Relaxed crystal structures

Ba3YMg4 (P4/mmm), relaxed in r2SCAN:
{"group": "P4/mmm", "cell": {"a": 4.142, "c": 17.53}, "sites": [["Ba", "1a", 0, 0, 0], ["Ba", "2g", 0, 0, 0.2681], ["Y", "1b", 0, 0, 0.5], ["Mg", "2h", 0.5, 0.5, 0.1329], ["Mg", "2h", 0.5, 0.5, 0.4063]]}

Fe5Pd7 (P4/mmm), relaxed in PBEsol:
{"group": "P4/mmm", "cell": {"a": 3.789, "c": 11.263}, "sites": [["Fe", "1a", 0, 0, 0], ["Pd", "1c", 0.5, 0.5, 0], ["Pd", "4i", 0, 0.5, 0.174], ["Fe", "2g", 0, 0, 0.3363], ["Fe", "2h", 0.5, 0.5, 0.3359], ["Pd", "2e", 0, 0.5, 0.5]]}
